Relaxed crystal structures

AgTaN2 (R-3m), relaxed in r2SCAN+rVV10:
{"group": "R-3m", "cell": {"a": 3.129, "c": 18.851}, "sites": [["Ag", "3a", 0, 0, 0], ["Ta", "3b", 0, 0, 0.5], ["N", "6c", 0, 0, 0.1109]]}

AgAl2PSe2 (I-4m2), relaxed in r2SCAN+rVV10:
{"group": "I-4m2", "cell": {"a": 3.896, "c": 18.142}, "sites": [["Ag", "2a", 0, 0, 0], ["Al", "4e", 0, 0, 0.3244], ["P", "2d", 0, 0.5, 0.75], ["Se", "4f", 0, 0.5, 0.098]]}

AgAl2AsSe2 (I-4m2), relaxed in r2SCAN+rVV10:
{"group": "I-4m2", "cell": {"a": 3.96, "c": 18.208}, "sites": [["Ag", "2a", 0, 0, 0], ["Al", "4e", 0, 0, 0.328], ["As", "2d", 0, 0.5, 0.75], ["Se", "4f", 0, 0.5, 0.0958]]}

YAgTe2 (P-3m1), relaxed in r2SCAN+rVV10:
{"group": "P-3m1", "cell": {"a": 4.338, "c": 6.999}, "sites": [["Ag", "1a", 0, 0, 0], ["Y", "1b", 0, 0, 0.5], ["Te", "2d", "1/3", "2/3", 0.2432]]}
